Relaxed structures from a DFT study of Sn at the coincidence interface of Cu(111) with Si-terminated 3C-SiC(111)

They can include metastable forms and reference structures, such as a clean host or a free molecule. Learned potentials proposed many of the starting structures, and made any amorphous part.

A periodic cell (Cu107Sn), relaxed in r2SCAN:
108
Lattice="10.727 0 0 0 10.727 0 0 0 10.727" pbc="T T T"
Cu 0.016 0 0
Cu 3.558 0 0
Sn 7.151 0 0
Cu 1.787 1.794 0.001
Cu 9.001 1.85 0
Cu 5.302 1.85 0
Cu 0.018 3.594 0
Cu 3.557 3.594 0
Cu 7.152 3.593 0
Cu 1.787 5.363 0
Cu 5.356 5.363 0.001
Cu 8.945 5.364 -0.001
Cu 0.018 7.133 0
Cu 3.557 7.133 0
Cu 7.15 7.133 0
Cu 1.788 8.932 0
Cu 5.301 8.877 0
Cu 9 8.876 0.001
Cu 1.788 -0.001 1.795
Cu 0.017 1.8 1.801
Cu 3.558 1.8 1.801
Cu 1.787 3.583 1.795
Cu 5.351 3.593 1.8
Cu 8.951 3.593 1.8
Cu 0.007 5.364 1.794
Cu 3.568 5.363 1.795
Cu 7.151 5.364 1.795
Cu 1.788 7.144 1.795
Cu 5.351 7.134 1.8
Cu 8.95 7.134 1.8
Cu 0.017 8.927 1.8
Cu 3.559 8.927 1.801
Cu 7.151 8.877 1.849
Cu 5.302 -0.001 1.85
Cu 9.001 -0.001 1.85
Cu 7.152 1.849 1.85
Cu 0.018 -0.001 3.595
Cu 3.558 0 3.595
Cu 7.151 -0.001 3.594
Cu 1.788 1.795 3.584
Cu 5.351 1.8 3.593
Cu 8.951 1.8 3.594
Cu 0.006 3.583 3.583
Cu 3.568 3.583 3.583
Cu 7.151 3.594 3.594
Cu 1.787 5.363 3.58
Cu 5.356 5.364 3.583
Cu 8.945 5.364 3.583
Cu 0.007 7.144 3.583
Cu 3.568 7.143 3.583
Cu 7.151 7.133 3.594
Cu 1.788 8.931 3.584
Cu 5.351 8.926 3.594
Cu 8.95 8.927 3.593
Cu 1.787 0 5.364
Cu 5.357 0 5.364
Cu 8.945 -0.001 5.364
Cu 0.007 1.795 5.364
Cu 3.567 1.795 5.363
Cu 7.152 1.793 5.364
Cu 1.788 3.581 5.364
Cu 5.356 3.583 5.364
Cu 8.946 3.583 5.363
Cu 0.004 5.364 5.364
Cu 3.57 5.363 5.364
Cu 7.151 5.363 5.364
Cu 1.787 7.145 5.363
Cu 5.356 7.144 5.364
Cu 8.946 7.144 5.363
Cu 0.007 8.931 5.364
Cu 3.568 8.931 5.363
Cu 7.15 8.933 5.363
Cu 0.017 0 7.132
Cu 3.557 0 7.133
Cu 7.151 0.001 7.134
Cu 1.787 1.795 7.144
Cu 5.351 1.8 7.134
Cu 8.951 1.8 7.134
Cu 0.007 3.584 7.144
Cu 3.568 3.583 7.144
Cu 7.151 3.593 7.133
Cu 1.787 5.363 7.147
Cu 5.356 5.363 7.144
Cu 8.945 5.363 7.144
Cu 0.007 7.143 7.144
Cu 3.568 7.144 7.144
Cu 7.151 7.133 7.133
Cu 1.787 8.931 7.143
Cu 5.35 8.927 7.133
Cu 8.95 8.927 7.134
Cu 1.786 0 8.932
Cu 5.301 0 8.877
Cu 9 0 8.877
Cu 0.016 1.8 8.926
Cu 3.557 1.8 8.927
Cu 7.151 1.849 8.878
Cu 1.787 3.583 8.932
Cu 5.351 3.593 8.928
Cu 8.951 3.593 8.927
Cu 0.006 5.363 8.932
Cu 3.568 5.363 8.933
Cu 7.151 5.363 8.932
Cu 1.788 7.144 8.932
Cu 5.35 7.133 8.927
Cu 8.95 7.134 8.927
Cu 0.016 8.927 8.926
Cu 3.558 8.927 8.926
Cu 7.15 8.877 8.877

A periodic cell (Cu108Sn), relaxed in r2SCAN:
109
Lattice="10.727 0 0 0 10.727 0 0 0 10.727" pbc="T T T"
Cu 0.068 7.184 0.07
Cu 3.504 7.185 0.069
Sn 1.787 0.079 1.786
Cu 5.448 0.12 1.787
Cu 8.853 0.119 1.787
Cu 7.149 1.839 1.787
Cu 3.648 1.907 1.785
Cu 10.653 1.908 1.787
Cu 5.463 3.572 1.786
Cu 8.835 3.57 1.786
Cu 1.788 3.655 1.786
Cu 3.832 5.26 1.785
Cu 10.462 5.256 1.786
Cu 7.151 5.405 1.786
Cu 1.782 6.133 1.787
Cu 5.403 7.181 1.786
Cu 8.897 7.181 1.786
Cu 1.79 8.228 1.786
Cu 7.15 8.992 1.786
Cu 3.882 9.082 1.788
Cu 10.422 9.08 1.788
Cu 0.069 7.184 3.504
Cu 3.503 7.184 3.502
Cu 7.151 0.051 3.609
Cu 5.397 1.848 3.612
Cu 8.903 1.848 3.612
Cu 1.786 1.907 3.648
Cu 3.619 3.61 3.619
Cu 7.149 3.632 3.611
Cu 10.682 3.611 3.62
Cu 5.396 5.417 3.613
Cu 8.903 5.416 3.615
Cu 7.151 7.194 3.587
Cu 5.41 8.977 3.625
Cu 8.892 8.977 3.625
Cu 3.655 0.077 3.656
Cu 10.645 0.076 3.657
Cu 1.787 5.259 3.836
Cu 1.786 9.081 3.88
Cu 5.395 0.047 5.395
Cu 8.906 0.047 5.396
Cu 1.786 0.118 5.449
Cu 3.611 1.847 5.398
Cu 7.15 1.845 5.388
Cu 10.689 1.847 5.398
Cu 5.386 3.636 5.386
Cu 8.914 3.636 5.387
Cu 3.615 5.417 5.398
Cu 7.149 5.426 5.382
Cu 10.685 5.417 5.398
Cu 1.786 7.182 5.403
Cu 5.356 7.194 5.356
Cu 8.943 7.193 5.357
Cu 3.623 8.978 5.408
Cu 7.151 8.969 5.387
Cu 10.676 8.977 5.41
Cu 1.786 3.572 5.464
Cu 7.15 0.042 7.149
Cu 3.607 0.051 7.149
Cu 1.788 1.839 7.15
Cu 5.387 1.844 7.15
Cu 8.913 1.843 7.15
Cu 3.611 3.631 7.149
Cu 3.587 7.195 7.15
Cu 5.387 8.969 7.15
Cu 8.913 8.969 7.15
Cu 10.693 0.052 7.15
Cu 7.15 3.639 7.15
Cu 10.688 3.631 7.15
Cu 1.786 5.405 7.15
Cu 5.382 5.427 7.15
Cu 8.918 5.427 7.15
Cu 7.15 7.195 7.15
Cu 10.713 7.195 7.151
Cu 1.786 8.993 7.15
Cu 1.786 3.57 8.836
Cu 5.393 0.047 8.904
Cu 8.905 0.048 8.905
Cu 1.787 0.12 8.851
Cu 3.611 1.848 8.901
Cu 7.149 1.843 8.912
Cu 10.689 1.847 8.902
Cu 5.387 3.636 8.913
Cu 8.913 3.634 8.914
Cu 3.615 5.416 8.902
Cu 7.15 5.427 8.918
Cu 10.685 5.415 8.903
Cu 1.786 7.182 8.897
Cu 5.357 7.194 8.943
Cu 8.944 7.194 8.944
Cu 3.623 8.977 8.891
Cu 7.15 8.969 8.913
Cu 10.675 8.978 8.89
Cu 1.785 9.082 10.42
Cu 1.787 5.257 10.465
Cu 3.655 0.076 10.644
Cu 10.645 0.078 10.645
Cu 7.149 0.051 10.692
Cu 5.396 1.847 10.687
Cu 8.902 1.847 10.689
Cu 1.787 1.907 10.652
Cu 3.619 3.61 10.679
Cu 7.149 3.631 10.688
Cu 10.681 3.608 10.68
Cu 5.396 5.416 10.685
Cu 8.902 5.415 10.685
Cu 7.15 7.195 10.713
Cu 5.409 8.977 10.675
Cu 8.892 8.978 10.676

A periodic cell (C36Cu90Si36Sn), relaxed in r2SCAN with the first 31 atoms held:
163
Lattice="8.8487 2.1895 0 -6.3205 6.5684 0 0 0 24.6907" pbc="T T T"
Si -6.311 6.565 21.035
Si -2.102 2.193 21.056
Si 0.854 2.906 21.062
Si 3.801 3.646 21.059
Si -4.214 4.379 21.062
Si -1.255 5.106 21.078
Si 1.691 5.828 21.056
Si -3.354 7.295 21.056
Si -0.404 8.031 21.062
C 4.23 1.941 21.624
C 2.111 4.128 21.624
C 5.064 4.869 21.624
C 1.278 1.195 21.674
C 7.186 2.686 21.674
C -0.829 3.401 21.689
C -2.945 5.589 21.689
C 0.008 6.327 21.689
C 2.941 7.057 21.674
Cu 1.317 2.078 23.549
Cu -1.25 2.238 23.498
Cu 6.401 2.279 23.549
Cu -0.014 4.308 23.487
Cu -2.566 4.429 23.487
Cu -3.741 6.535 23.498
Cu 1.226 6.544 23.498
Cu -6.311 6.565 23.499
Cu -1.185 6.579 23.487
Cu 3.686 6.581 23.549
Cu 3.895 2.175 23.578
Cu 2.481 4.3 23.578
Cu 5.029 4.463 23.578
Cu -0.006 1.453 0.89
Cu 2.559 1.46 0.899
Cu 5.101 1.458 0.893
Cu 1.257 3.618 0.892
Cu 3.803 3.648 0.909
Cu -1.277 3.652 0.869
Cu 6.32 3.664 0.9
Cu 0.018 5.814 0.869
Cu 2.53 5.819 0.899
Cu -5.041 5.855 0.889
Cu -2.502 5.854 0.868
Cu 5.05 5.867 0.892
Cu 1.287 8.015 0.89
Cu 1.283 0.73 2.943
Cu -2.52 2.929 2.942
Cu 0.006 2.915 2.943
Cu 7.599 2.921 2.943
Cu -3.775 5.118 2.942
Cu -1.249 5.107 2.938
Cu 1.274 5.097 2.942
Cu -2.499 7.297 2.94
Cu 0.024 7.291 2.942
Cu 2.544 7.296 2.942
Cu 2.544 2.914 2.954
Cu 5.076 2.919 2.954
Cu 3.805 5.111 2.954
Cu -1.254 2.198 4.994
Cu 1.284 2.182 4.991
Cu 3.82 2.185 4.996
Cu 6.343 2.192 4.993
Cu -2.513 4.384 5.007
Cu 0.015 4.37 5.007
Cu 2.541 4.368 4.995
Cu 5.071 4.385 4.996
Cu -6.301 6.567 4.98
Cu -3.761 6.569 4.992
Cu -1.235 6.567 5.006
Cu 1.28 6.555 4.993
Cu 3.806 6.567 4.992
Cu 0.013 1.457 7.021
Cu 2.577 1.461 7.043
Cu 3.816 3.647 7.045
Cu 6.328 3.669 7.044
Cu -5.027 5.846 7.02
Cu 2.543 5.812 7.043
Cu 1.294 8.018 7.02
Cu 5.106 1.469 7.059
Cu 1.284 3.619 7.058
Cu -1.256 3.655 7.072
Cu -2.49 5.849 7.072
Cu 0.028 5.82 7.071
Cu 5.059 5.854 7.059
Cu 1.33 0.775 9.034
Cu 7.55 2.93 9.034
Cu 2.576 7.239 9.033
Cu -0.015 2.912 9.104
Cu 2.577 2.921 9.124
Cu 5.069 2.936 9.123
Cu -2.556 2.955 9.127
Cu 1.288 5.042 9.126
Cu -3.748 5.149 9.103
Cu 3.813 5.087 9.123
Cu -2.443 7.328 9.127
Cu 0.053 7.264 9.103
Cu -1.235 5.109 9.167
Sn -6.297 6.567 11.138
Cu 6.232 2.105 11.163
Cu -1.352 2.219 11.156
Cu 1.271 2.326 11.163
Cu 1.32 6.454 11.153
Cu 3.948 6.516 11.159
Cu -3.686 6.655 11.154
Cu 3.781 2.212 11.325
Cu 5.084 4.34 11.327
Cu -2.488 4.413 11.261
Cu -0.006 4.373 11.264
Cu 2.591 4.401 11.32
Cu -1.218 6.542 11.262
Si 2.952 0.731 13.449
Si 0.845 2.931 13.445
Si -4.188 4.372 13.446
Si 6.751 4.367 13.448
Si -1.255 5.105 13.431
Si 1.701 5.837 13.447
Si -0.423 8.01 13.445
Si 3.801 3.645 13.466
Si -6.312 6.563 13.664
C 1.281 1.234 14.143
C 4.219 1.941 14.116
C 7.149 2.668 14.143
C -0.84 3.403 14.112
C 2.116 4.136 14.116
C 5.069 4.859 14.116
C -2.937 5.596 14.112
C 0.011 6.316 14.112
C 2.973 7.032 14.143
Si 1.279 1.225 16.03
Si 4.22 1.943 16.016
Si 7.158 2.671 16.03
Si -0.836 3.403 16.008
Si 2.117 4.134 16.016
Si 5.067 4.859 16.016
Si -2.939 5.593 16.007
Si 0.009 6.319 16.007
Si 2.966 7.04 16.03
C -0.416 1.7 16.638
C 2.54 2.435 16.648
C 5.48 3.159 16.648
C -2.52 3.891 16.639
C 0.429 4.617 16.639
C 3.383 5.343 16.648
C -4.624 6.081 16.638
C -1.675 6.808 16.639
C 1.274 7.534 16.638
Si -0.414 1.701 18.528
Si 2.539 2.43 18.54
Si 5.485 3.161 18.54
Si -2.521 3.892 18.537
Si 0.429 4.615 18.537
Si 3.379 5.346 18.54
Si -4.624 6.079 18.528
Si -1.673 6.809 18.537
Si 1.272 7.536 18.528
C -6.311 6.565 19.145
C -2.094 2.189 19.155
C 0.849 2.909 19.157
C 3.801 3.646 19.154
C -4.209 4.381 19.157
C -1.255 5.105 19.17
C 1.69 5.837 19.155
C -3.362 7.29 19.155
C -0.406 8.026 19.157

A periodic cell (C36Cu90Si36Sn), relaxed in r2SCAN with the first 31 atoms held:
163
Lattice="8.8487 2.1895 0 -6.3205 6.5684 0 0 0 24.6907" pbc="T T T"
Si -6.311 6.565 21.035
Si -2.102 2.193 21.056
Si 0.854 2.906 21.062
Si 3.801 3.646 21.059
Si -4.214 4.379 21.062
Si -1.255 5.106 21.078
Si 1.691 5.828 21.056
Si -3.354 7.295 21.056
Si -0.404 8.031 21.062
C 4.23 1.941 21.624
C 2.111 4.128 21.624
C 5.064 4.869 21.624
C 1.278 1.195 21.674
C 7.186 2.686 21.674
C -0.829 3.401 21.689
C -2.945 5.589 21.689
C 0.008 6.327 21.689
C 2.941 7.057 21.674
Cu 1.317 2.078 23.549
Cu -1.25 2.238 23.498
Cu 6.401 2.279 23.549
Cu -0.014 4.308 23.487
Cu -2.566 4.429 23.487
Cu -3.741 6.535 23.498
Cu 1.226 6.544 23.498
Cu -6.311 6.565 23.499
Cu -1.185 6.579 23.487
Cu 3.686 6.581 23.549
Cu 3.895 2.175 23.578
Cu 2.481 4.3 23.578
Cu 5.029 4.463 23.578
Cu -0.005 1.447 0.893
Cu 2.56 1.453 0.898
Cu 5.104 1.45 0.895
Cu -1.274 3.647 0.867
Cu 1.26 3.615 0.893
Cu 3.807 3.642 0.909
Cu 6.325 3.658 0.903
Cu -5.04 5.848 0.892
Cu 0.022 5.81 0.869
Cu 2.533 5.815 0.901
Cu -2.501 5.85 0.866
Cu 5.055 5.86 0.893
Cu 1.291 8.009 0.897
Cu 1.283 0.72 2.946
Cu -2.51 2.917 2.944
Cu 0.009 2.908 2.941
Cu 2.548 2.904 2.949
Cu -3.771 5.105 2.939
Cu -1.246 5.101 2.93
Cu 1.282 5.092 2.945
Cu -2.499 7.287 2.941
Cu 5.084 2.906 2.955
Cu 7.606 2.908 2.956
Cu 3.814 5.1 2.954
Cu 0.029 7.28 2.951
Cu 2.551 7.285 2.955
Cu -1.236 2.183 5.007
Cu 1.286 2.171 4.987
Cu 3.828 2.172 4.99
Cu 6.355 2.176 5.013
Cu -2.5 4.37 5.002
Cu 0.015 4.372 4.994
Cu 2.554 4.359 4.99
Cu 5.095 4.37 4.994
Cu -6.291 6.549 5.006
Cu -3.762 6.543 4.988
Cu 1.29 6.546 5.012
Cu 3.82 6.546 5.004
Cu -1.236 6.557 5.01
Cu 0.028 1.433 7.045
Cu 2.571 1.405 7.005
Cu 1.262 3.635 7.016
Cu 3.86 3.65 7.018
Cu -5.02 5.806 7.049
Cu 5.107 1.449 7.071
Cu -1.242 3.639 7.075
Cu 6.362 3.644 7.065
Cu -2.487 5.818 7.072
Cu 0.023 5.822 7.08
Cu 2.556 5.809 7.059
Cu 5.091 5.829 7.065
Cu 1.303 8.003 7.058
Cu 1.269 0.656 9.102
Cu -2.521 2.916 9.148
Cu -0.049 2.873 9.141
Cu 7.615 2.882 9.104
Cu -3.741 5.11 9.133
Cu 1.266 5.11 9.149
Cu 0.068 7.264 9.14
Cu 2.573 7.265 9.102
Sn 2.588 2.887 9.211
Cu 5.174 2.907 9.17
Cu -1.224 5.07 9.173
Cu 3.861 5.149 9.157
Cu -2.411 7.224 9.15
Cu 2.542 8.722 11.131
Cu -1.328 2.12 11.189
Cu 6.347 2.085 11.221
Cu 1.361 6.506 11.194
Cu -3.75 6.612 11.195
Cu 3.889 6.586 11.208
Cu 1.184 2.155 11.299
Cu 0.006 4.322 11.289
Cu -2.496 4.378 11.268
Cu -1.19 6.503 11.273
Cu 5.079 4.348 11.361
Cu 2.565 4.39 11.45
Cu 3.858 2.132 11.484
Si -1.26 5.11 13.438
Si 0.002 0.001 13.456
Si 2.936 0.739 13.467
Si 0.836 2.942 13.483
Si 3.801 3.655 13.5
Si -4.186 4.38 13.457
Si 6.748 4.369 13.455
Si 1.706 5.842 13.466
Si -0.428 8.009 13.465
C 1.257 1.226 14.125
C 4.215 1.942 14.133
C 7.161 2.665 14.112
C -0.851 3.411 14.124
C 2.112 4.142 14.143
C 5.071 4.869 14.127
C -2.939 5.605 14.117
C 0.01 6.315 14.118
C 2.97 7.058 14.114
Si 1.265 1.22 16.014
Si 4.217 1.945 16.027
Si 7.166 2.671 16.007
Si -0.842 3.408 16.016
Si 2.115 4.138 16.032
Si 5.066 4.865 16.023
Si -2.942 5.599 16.013
Si 0.008 6.321 16.013
Si 2.963 7.056 16.008
C -0.421 1.702 16.634
C 2.531 2.432 16.646
C 5.485 3.161 16.642
C -2.523 3.897 16.646
C 0.425 4.62 16.647
C 3.38 5.355 16.644
C -4.628 6.085 16.635
C -1.675 6.81 16.645
C 1.274 7.539 16.631
Si -0.416 1.702 18.525
Si 2.536 2.429 18.538
Si 5.486 3.163 18.536
Si -2.523 3.895 18.541
Si 0.427 4.618 18.542
Si 3.378 5.352 18.537
Si -4.626 6.081 18.526
Si -1.674 6.81 18.541
Si 1.272 7.539 18.524
C 3.8 3.648 19.149
C -6.313 6.567 19.144
C -2.095 2.191 19.155
C 0.847 2.91 19.158
C -4.211 4.384 19.159
C -1.257 5.107 19.174
C 1.689 5.84 19.155
C -3.363 7.291 19.155
C -0.405 8.028 19.156

A periodic cell (C36Cu90Si36Sn), relaxed in r2SCAN with the first 31 atoms held:
163
Lattice="8.8487 2.1895 0 -6.3205 6.5684 0 0 0 24.6907" pbc="T T T"
Si -6.311 6.565 21.035
Si -2.102 2.193 21.056
Si 0.854 2.906 21.062
Si 3.801 3.646 21.059
Si -4.214 4.379 21.062
Si -1.255 5.106 21.078
Si 1.691 5.828 21.056
Si -3.354 7.295 21.056
Si -0.404 8.031 21.062
C 4.23 1.941 21.624
C 2.111 4.128 21.624
C 5.064 4.869 21.624
C 1.278 1.195 21.674
C 7.186 2.686 21.674
C -0.829 3.401 21.689
C -2.945 5.589 21.689
C 0.008 6.327 21.689
C 2.941 7.057 21.674
Cu 1.317 2.078 23.549
Cu -1.25 2.238 23.498
Cu 6.401 2.279 23.549
Cu -0.014 4.308 23.487
Cu -2.566 4.429 23.487
Cu -3.741 6.535 23.498
Cu 1.226 6.544 23.498
Cu -6.311 6.565 23.499
Cu -1.185 6.579 23.487
Cu 3.686 6.581 23.549
Cu 3.895 2.175 23.578
Cu 2.481 4.3 23.578
Cu 5.029 4.463 23.578
Cu 0.015 1.424 0.89
Cu 2.579 1.431 0.896
Cu 5.121 1.431 0.891
Cu -1.256 3.623 0.87
Cu 1.278 3.589 0.892
Cu 3.823 3.62 0.91
Cu 6.344 3.638 0.905
Cu -5.018 5.826 0.89
Cu -2.48 5.829 0.864
Cu 0.041 5.787 0.866
Cu 2.554 5.791 0.898
Cu 5.075 5.838 0.896
Cu 1.311 7.987 0.888
Cu 1.325 0.675 2.942
Cu 0.045 2.856 2.941
Cu 1.317 5.042 2.938
Cu -3.725 5.065 2.94
Cu -1.207 5.055 2.931
Cu -2.459 7.247 2.939
Cu 0.069 7.241 2.935
Cu 2.593 7.242 2.94
Cu -2.476 2.872 2.954
Cu 2.584 2.858 2.953
Cu 5.118 2.866 2.957
Cu 7.643 2.864 2.951
Cu 3.85 5.056 2.955
Cu -1.19 2.108 5.012
Cu 1.339 2.096 4.992
Cu 3.878 2.11 4.999
Cu 6.405 2.112 5.002
Cu -2.441 4.303 5.012
Cu 0.076 4.288 4.992
Cu 2.605 4.286 4.991
Cu 5.133 4.303 5.01
Cu -6.233 6.483 4.986
Cu -3.695 6.49 4.989
Cu -1.171 6.493 4.987
Cu 1.35 6.48 4.977
Cu 3.882 6.489 4.988
Cu 0.096 1.334 7.045
Cu 2.646 1.349 7.045
Cu 1.363 3.508 7.038
Cu -4.925 5.738 7.023
Cu 0.117 5.719 7.03
Cu 2.638 5.722 7.018
Cu 1.377 7.916 7.02
Cu 5.167 1.37 7.058
Cu -1.16 3.537 7.083
Cu 3.89 3.544 7.065
Cu 6.41 3.554 7.072
Cu -2.388 5.749 7.057
Cu 5.162 5.744 7.068
Cu 1.407 4.891 9.046
Cu 0.111 7.164 9.048
Cu 2.721 7.189 9.021
Cu 1.402 0.611 9.086
Cu 0.106 2.737 9.124
Cu 2.661 2.754 9.117
Cu 7.676 2.78 9.088
Cu -3.608 5.024 9.093
Cu -1.113 4.964 9.137
Cu 3.93 4.984 9.112
Cu -2.379 7.19 9.141
Cu -2.424 2.807 9.161
Cu 5.158 2.806 9.156
Sn 1.492 6.37 11.148
Cu -6.169 6.49 11.114
Cu 4.109 6.452 11.126
Cu -1.179 1.996 11.2
Cu 6.387 1.99 11.188
Cu 1.382 2.067 11.241
Cu 0.118 4.123 11.229
Cu 2.817 4.109 11.202
Cu -1.17 6.36 11.242
Cu -3.669 6.486 11.191
Cu -2.348 4.238 11.259
Cu 5.243 4.209 11.315
Cu 3.943 1.984 11.403
Si -2.114 2.203 13.443
Si 0.824 2.962 13.443
Si -4.211 4.404 13.439
Si -1.281 5.13 13.439
Si -0.006 0.037 13.451
Si 2.925 0.758 13.456
Si 5.869 1.472 13.473
Si 3.788 3.672 13.459
Si 1.678 5.874 13.65
C 1.25 1.256 14.113
C 4.192 1.968 14.125
C 7.15 2.688 14.111
C -0.86 3.429 14.115
C 2.102 4.152 14.136
C 5.051 4.887 14.111
C -2.96 5.624 14.115
C 2.962 7.096 14.141
C -0.03 6.345 14.156
Si 1.257 1.24 16.008
Si 4.204 1.962 16.023
Si 7.157 2.687 16.006
Si -0.851 3.421 16.01
Si 2.105 4.146 16.035
Si 5.054 4.879 16.011
Si -2.956 5.615 16.01
Si -0.017 6.341 16.04
Si 2.957 7.081 16.027
C -0.429 1.717 16.631
C 2.522 2.445 16.648
C 5.475 3.176 16.637
C -2.534 3.91 16.638
C 0.414 4.633 16.648
C 3.37 5.369 16.642
C -4.635 6.108 16.641
C 1.261 7.555 16.64
C -1.696 6.828 16.654
Si -0.422 1.71 18.524
Si 2.53 2.438 18.541
Si 5.48 3.171 18.533
Si -2.529 3.903 18.537
Si 0.421 4.625 18.543
Si 3.373 5.359 18.536
Si -4.632 6.093 18.53
Si -1.684 6.82 18.546
Si 1.265 7.549 18.529
C 0.002 0.007 19.146
C 3.795 3.655 19.149
C 2.95 0.731 19.16
C 5.908 1.468 19.158
C -2.1 2.198 19.152
C 0.841 2.917 19.158
C -4.216 4.392 19.157
C -1.263 5.115 19.172
C 1.684 5.847 19.154

A periodic cell (C36Cu90Si36Sn), relaxed in r2SCAN with the first 31 atoms held:
163
Lattice="8.8487 2.1895 0 -6.3205 6.5684 0 0 0 24.6907" pbc="T T T"
Si -6.311 6.565 21.035
Si -2.102 2.193 21.056
Si 0.854 2.906 21.062
Si 3.801 3.646 21.059
Si -4.214 4.379 21.062
Si -1.255 5.106 21.078
Si 1.691 5.828 21.056
Si -3.354 7.295 21.056
Si -0.404 8.031 21.062
C 4.23 1.941 21.624
C 2.111 4.128 21.624
C 5.064 4.869 21.624
C 1.278 1.195 21.674
C 7.186 2.686 21.674
C -0.829 3.401 21.689
C -2.945 5.589 21.689
C 0.008 6.327 21.689
C 2.941 7.057 21.674
Cu 1.317 2.078 23.549
Cu -1.25 2.238 23.498
Cu 6.401 2.279 23.549
Cu -0.014 4.308 23.487
Cu -2.566 4.429 23.487
Cu -3.741 6.535 23.498
Cu 1.226 6.544 23.498
Cu -6.311 6.565 23.499
Cu -1.185 6.579 23.487
Cu 3.686 6.581 23.549
Cu 3.895 2.175 23.578
Cu 2.481 4.3 23.578
Cu 5.029 4.463 23.578
Cu -0.008 1.452 0.89
Cu 2.558 1.461 0.902
Cu 5.102 1.458 0.895
Cu -1.279 3.65 0.866
Cu 1.257 3.618 0.895
Cu 3.803 3.648 0.917
Cu 6.319 3.662 0.903
Cu 0.021 5.813 0.866
Cu 2.532 5.819 0.901
Cu -5.041 5.857 0.89
Cu -2.502 5.857 0.866
Cu 5.05 5.868 0.895
Cu 1.289 8.013 0.89
Cu 1.278 0.736 2.946
Cu -2.524 2.924 2.943
Cu 0.001 2.912 2.941
Cu 7.597 2.913 2.946
Cu -3.774 5.124 2.941
Cu -1.248 5.107 2.925
Cu 1.281 5.096 2.943
Cu -2.501 7.303 2.943
Cu 0.029 7.287 2.94
Cu 2.553 7.298 2.946
Cu 2.542 2.916 2.967
Cu 5.076 2.916 2.966
Cu 3.808 5.112 2.967
Cu -1.258 2.178 4.989
Cu 1.275 2.191 5.007
Cu 3.816 2.192 5.019
Cu 6.344 2.179 5.008
Cu -2.512 4.382 4.989
Cu 0.021 4.372 4.989
Cu 2.552 4.373 5.019
Cu 5.072 4.378 5.02
Cu -6.299 6.569 4.995
Cu -3.773 6.587 4.987
Cu -1.236 6.571 4.988
Cu 1.304 6.561 4.988
Cu 3.821 6.573 5.007
Cu 0.014 1.452 7.042
Cu -1.248 3.612 7.014
Cu -5.031 5.85 7.04
Cu 0.063 5.85 7.012
Cu -2.529 5.865 7.013
Cu 1.301 8.022 7.041
Cu 2.552 1.475 7.068
Cu 5.087 1.468 7.076
Cu 1.293 3.639 7.076
Cu 3.817 3.648 7.102
Cu 6.332 3.641 7.069
Cu 2.568 5.83 7.067
Cu 5.072 5.839 7.076
Cu 1.291 0.737 9.094
Cu 0.043 2.845 9.14
Cu 7.604 2.915 9.095
Cu -3.834 5.132 9.137
Cu 0.083 7.348 9.138
Cu 2.564 7.293 9.093
Cu -2.563 2.869 9.162
Cu 2.564 2.919 9.179
Cu 5.078 2.926 9.18
Sn -1.235 5.109 9.199
Cu 1.367 5.078 9.16
Cu 3.817 5.1 9.178
Cu -2.513 7.378 9.16
Cu -6.297 6.567 11.108
Cu -1.301 2.147 11.199
Cu 6.346 2.141 11.223
Cu 1.246 2.211 11.222
Cu 1.358 6.533 11.194
Cu -3.772 6.646 11.193
Cu 3.86 6.594 11.216
Cu 3.808 2.205 11.363
Cu 0.046 4.341 11.386
Cu -2.544 4.383 11.384
Cu 2.572 4.379 11.358
Cu 5.076 4.365 11.364
Cu -1.215 6.603 11.383
Si -6.313 6.564 13.44
Si 2.949 0.732 13.461
Si 0.838 2.943 13.468
Si 3.801 3.646 13.483
Si -4.175 4.373 13.467
Si 6.75 4.366 13.461
Si -1.255 5.105 13.468
Si 1.702 5.838 13.46
Si -0.43 7.999 13.468
C 1.262 1.225 14.104
C 4.215 1.94 14.128
C 7.166 2.657 14.104
C -0.846 3.399 14.138
C 2.116 4.139 14.129
C 5.07 4.858 14.128
C -2.938 5.604 14.137
C 0.017 6.313 14.138
C 2.973 7.053 14.104
Si 1.268 1.218 16.003
Si 4.218 1.942 16.024
Si 7.169 2.666 16.004
Si -0.839 3.401 16.023
Si 2.117 4.136 16.024
Si 5.067 4.859 16.024
Si -2.94 5.597 16.023
Si 0.012 6.318 16.023
Si 2.965 7.053 16.003
C -0.418 1.695 16.633
C 2.533 2.429 16.64
C 5.488 3.156 16.64
C -2.522 3.892 16.649
C 0.429 4.615 16.649
C 3.381 5.353 16.64
C -4.628 6.085 16.633
C -1.673 6.809 16.649
C 1.278 7.536 16.633
Si -0.414 1.698 18.525
Si 2.536 2.428 18.535
Si 5.488 3.16 18.535
Si -2.522 3.892 18.543
Si 0.429 4.615 18.543
Si 3.378 5.35 18.535
Si -4.627 6.08 18.525
Si -1.673 6.809 18.542
Si 1.275 7.538 18.525
C 3.801 3.646 19.147
C -6.312 6.565 19.146
C -2.093 2.188 19.155
C 0.848 2.907 19.157
C -4.21 4.383 19.157
C -1.255 5.106 19.174
C 1.69 5.839 19.155
C -3.363 7.289 19.155
C -0.404 8.026 19.157
